Relaxed structures: Fm-3m ZrN(100) on Fm-3m BaSe(100)

2 cells of ZrN(100) on 1 of BaSe(100), with [010] along [011]; the film is strained by +2.0% and +2.0% in the plane and −0.5% along its normal. The learned potential PET-MAD placed the film on the substrate, for up to three pairs of terminations. DFT then relaxed up to 6 Å on each side of the interface, with the rest of the substrate held and the rest of the film rigid, and the same atoms of each slab alone.

The interface (6 Ba, 12 N, 6 Se and 12 Zr atoms), relaxed in r2SCAN+rVV10:
36
Lattice="4.6734 0 0 0 4.6734 0 0 0 44.8" pbc="T T F"
Se 0.002 0.005 6.897
Ba 2.339 2.341 6.919
Ba 0.003 0.005 10.149
Se 2.338 2.343 10.155
Se 0 0 13.47
Ba 2.337 2.337 13.47
Ba 0 0 16.774
Se 2.337 2.337 16.774
Se 4.668 0 20.095
Ba 2.333 2.332 20.062
Ba 0.005 4.631 23.279
Se 2.33 2.328 23.389
N 2.279 0.129 26.45
Zr 2.284 2.463 26.42
N 4.619 2.477 26.448
Zr 4.616 0.138 26.626
N 2.282 2.468 28.617
N 4.618 0.133 28.697
Zr 2.281 0.129 28.759
Zr 4.619 2.471 28.759
N 2.282 0.13 30.985
Zr 4.619 0.13 30.985
Zr 2.282 2.467 30.985
N 4.619 2.467 30.985
Zr 2.282 0.13 33.264
N 4.619 0.13 33.264
N 2.282 2.467 33.264
Zr 4.619 2.467 33.264
Zr 4.619 0.13 35.527
Zr 2.282 2.467 35.527
N 2.283 0.129 35.562
N 4.619 2.466 35.562
Zr 2.283 0.13 37.697
Zr 4.619 2.466 37.697
N 4.62 0.129 37.878
N 2.283 2.466 37.878

The strained slab of Fm-3m ZrN(100) alone (12 N and 12 Zr atoms), relaxed in r2SCAN+rVV10:
24
Lattice="4.6734 0 0 0 4.6734 0 0 0 25.6" pbc="T T F"
N 2.287 0.131 7.104
N 4.623 2.467 7.104
Zr 4.623 0.131 7.244
Zr 2.286 2.467 7.244
Zr 2.286 0.131 9.439
N 4.623 0.131 9.356
N 2.286 2.468 9.356
Zr 4.623 2.468 9.439
N 2.286 0.131 11.66
Zr 4.623 0.131 11.66
Zr 2.286 2.468 11.66
N 4.623 2.468 11.66
Zr 2.286 0.131 13.94
N 4.623 0.131 13.94
N 2.286 2.468 13.94
Zr 4.623 2.468 13.94
N 2.287 0.129 16.238
Zr 4.623 0.131 16.203
Zr 2.286 2.467 16.203
N 4.624 2.466 16.238
Zr 2.287 0.13 18.373
Zr 4.623 2.467 18.373
N 4.624 0.13 18.553
N 2.287 2.467 18.553
